Relaxed structures: Im-3m Na(110) on C2/c Nb2O5(111)

8 cells of Na(110) on 2 of Nb2O5(111), with [1-1-1] along [01-1]; the film is strained by +3.0% and −1.2% in the plane and −1.0% along its normal. The learned potential PET-MAD placed the film on the substrate, for up to three pairs of terminations. DFT then relaxed up to 6 Å on each side of the interface, with the rest of the substrate held and the rest of the film rigid, and the same atoms of each slab alone.

The interface (Na32Nb48O120), relaxed in r2SCAN+rVV10:
200
Lattice="-0.3883 7.3682 0 -13.6664 0 0 0 0 43.2" pbc="T T F"
O -13.92 6.371 7.074
O -7.087 6.371 7.074
O -10.974 7.025 7.216
O -4.141 7.025 7.216
O -7.152 2.395 7.518
O -0.319 2.395 7.518
O -11.995 4.183 7.648
O -5.162 4.183 7.648
O -9.007 4.442 7.825
O -2.173 4.442 7.825
Nb -13.866 4.576 7.884
Nb -7.032 4.576 7.884
Nb -6.94 0.646 8.065
Nb -0.107 0.646 8.065
O -10.262 2.09 8.508
O -3.429 2.09 8.508
Nb -10.489 3.858 8.81
Nb -3.655 3.858 8.81
Nb -10.373 0.105 8.854
Nb -3.54 0.105 8.854
O -8.407 0.157 9.02
O -1.574 0.157 9.02
O -12.353 0.682 9.254
O -5.52 0.682 9.254
O -13.731 5.028 9.575
O -6.897 5.028 9.575
O -11.131 5.734 9.759
O -4.298 5.734 9.759
O -11.913 3.264 10.412
O -5.08 3.264 10.412
O -9.347 3.903 10.547
O -2.513 3.903 10.547
O -10.313 1.001 11.038
O -3.48 1.001 11.038
Nb -12.27 1.613 11.328
O -7.368 1.596 11.276
Nb -5.437 1.613 11.328
O -0.534 1.596 11.276
Nb -12.401 5.206 11.325
Nb -5.568 5.206 11.325
O -12.819 6.925 11.635
O -5.986 6.925 11.635
O -8.86 6.37 11.847
O -2.027 6.37 11.847
Nb -8.803 0.742 12.21
Nb -1.969 0.742 12.21
O -13.88 4.363 12.216
Nb -8.948 4.37 12.245
O -7.047 4.363 12.216
Nb -2.115 4.37 12.245
O -10.973 5.004 12.58
O -4.14 5.004 12.58
O -11.945 2.103 13.008
O -5.112 2.103 13.008
O -9.378 2.685 13.135
O -2.545 2.685 13.135
O -10.163 0.209 13.756
O -3.329 0.209 13.756
O -7.596 0.791 13.883
O -0.762 0.791 13.883
O -8.955 5.258 14.31
O -2.122 5.258 14.31
O -12.871 5.88 14.601
Nb -10.959 5.877 14.611
O -6.038 5.88 14.601
Nb -4.126 5.877 14.611
Nb -10.735 2.139 14.667
Nb -3.902 2.139 14.667
O -11.075 3.87 15.035
O -4.242 3.87 15.035
O -7.119 3.267 15.161
O -0.286 3.267 15.161
Nb -7.46 4.998 15.529
Nb -0.626 4.998 15.529
O -12.156 1.257 15.595
Nb -7.236 1.26 15.586
O -5.323 1.257 15.595
Nb -0.402 1.26 15.586
O -9.239 1.879 15.886
O -2.406 1.879 15.886
O -10.599 6.347 16.313
O -3.766 6.347 16.313
O -8.032 6.928 16.441
O -1.199 6.928 16.441
O -8.817 4.453 17.061
O -1.984 4.453 17.061
O -13.083 5.034 17.189
O -6.25 5.034 17.189
O -7.221 2.133 17.616
O -0.388 2.133 17.616
O -11.138 2.755 17.907
Nb -9.225 2.752 17.916
O -4.304 2.755 17.907
Nb -2.392 2.752 17.916
Nb -9.389 6.382 17.973
Nb -2.556 6.382 17.973
O -9.341 0.746 18.341
O -2.508 0.746 18.341
O -12.219 0.142 18.466
O -5.385 0.142 18.466
Nb -12.559 1.874 18.834
Nb -5.726 1.874 18.834
Nb -12.723 5.504 18.891
O -10.811 5.501 18.9
Nb -5.89 5.504 18.891
O -3.978 5.501 18.9
O -7.894 6.123 19.191
O -1.06 6.123 19.191
O -8.865 3.222 19.619
O -2.032 3.222 19.619
O -13.131 3.803 19.746
O -6.298 3.803 19.746
O -7.083 1.328 20.366
O -0.25 1.328 20.366
O -11.349 1.909 20.494
O -4.516 1.909 20.494
O -12.709 6.376 20.921
O -5.876 6.376 20.921
Nb -7.918 6.975 21.174
O -2.944 7.047 21.246
Nb -1.06 6.977 21.186
Nb -7.634 3.248 21.281
Nb -0.827 3.248 21.282
O -9.811 6.972 21.27
O -7.986 4.995 21.611
O -10.883 4.356 21.684
O -1.142 5.004 21.69
O -4.03 4.44 21.821
Nb -11.254 6.06 22.139
Nb -4.421 6.176 22.143
Nb -10.997 2.408 22.169
O -9.073 2.41 22.249
Nb -4.169 2.428 22.168
O -2.24 2.434 22.28
O -13.026 2.942 22.547
O -6.127 3.003 22.506
O -0.148 0.184 22.944
O -7.27 0.132 22.959
O -4.626 0.756 23.101
O -11.012 0.644 23.266
O -12.619 5.59 23.709
O -5.68 5.669 23.713
O -3.088 6.338 23.782
O -9.996 5.811 23.891
O -11.053 3.294 24.068
O -4.124 3.316 24.244
O -7.869 4.038 24.175
Nb -6.025 0.182 24.537
Nb -12.822 0.085 24.562
Nb -12.924 3.837 24.596
Nb -6.023 3.925 24.586
Nb -9.473 0.294 24.785
Nb -9.546 4.155 24.886
O -1.089 3.854 25.101
O -12.942 1.857 25.204
O -6.196 1.932 25.169
O -9.285 2.065 25.369
Nb -3.028 6.806 25.486
O -8.124 7.085 25.481
Nb -2.805 3.279 25.58
O -0.918 6.837 25.715
O -4.933 7.12 25.833
O -11.461 7.268 25.759
O -2.47 1.422 25.905
O -12.282 4.314 26.233
O -6.146 4.407 26.321
O -2.983 5.116 26.414
O -9.403 4.512 26.655
Na -11.172 2.248 26.826
Na -7.668 2.546 26.966
Na -0.555 1.365 27.186
Na -0.669 5.083 27.217
Na -7.692 5.843 27.327
Na -4.534 1.378 27.461
Na -11.134 5.779 27.47
Na -4.662 5.065 27.861
Na -2.561 3.16 30.113
Na -9.381 0.949 30.279
Na -12.789 2.286 30.403
Na -9.547 4.62 30.442
Na -2.807 6.903 30.4
Na -6.165 3.575 30.541
Na -13.066 5.977 30.531
Na -6.374 7.339 30.489
Na -0.831 0.668 33.31
Na -4.296 1.589 33.31
Na -7.762 2.51 33.31
Na -11.227 3.431 33.31
Na -1.025 4.352 33.31
Na -4.491 5.273 33.31
Na -7.956 6.194 33.31
Na -11.421 7.115 33.31
Na -5.932 0.211 36.236
Na -9.397 1.132 36.236
Na -12.862 2.053 36.236
Na -2.661 2.974 36.236
Na -6.126 3.896 36.236
Na -9.591 4.816 36.236
Na -13.056 5.738 36.236
Na -2.855 6.659 36.236

The strained slab of Im-3m Na(110) alone (Na32), relaxed in r2SCAN+rVV10:
32
Lattice="-0.3883 7.3682 0 -13.6664 0 0 0 0 22.4" pbc="T T F"
Na -4.364 1.646 6.838
Na -7.82 2.572 6.842
Na -1.07 4.405 6.839
Na -4.542 5.335 6.845
Na -11.475 7.178 6.846
Na -0.891 0.725 6.853
Na -11.277 3.489 6.858
Na -8.01 6.266 6.853
Na -5.989 0.276 9.718
Na -9.456 1.188 9.711
Na -12.923 2.117 9.719
Na -2.723 3.035 9.708
Na -6.188 3.953 9.711
Na -9.65 4.88 9.719
Na -13.117 5.801 9.716
Na -2.92 6.718 9.721
Na -0.888 0.73 12.636
Na -4.353 1.651 12.636
Na -7.818 2.572 12.636
Na -11.283 3.493 12.636
Na -1.082 4.414 12.636
Na -4.547 5.335 12.636
Na -8.012 6.256 12.636
Na -11.478 7.177 12.636
Na -5.988 0.274 15.562
Na -9.454 1.195 15.562
Na -12.919 2.116 15.562
Na -2.717 3.037 15.562
Na -6.183 3.958 15.562
Na -9.648 4.879 15.562
Na -13.113 5.8 15.562
Na -2.912 6.721 15.562
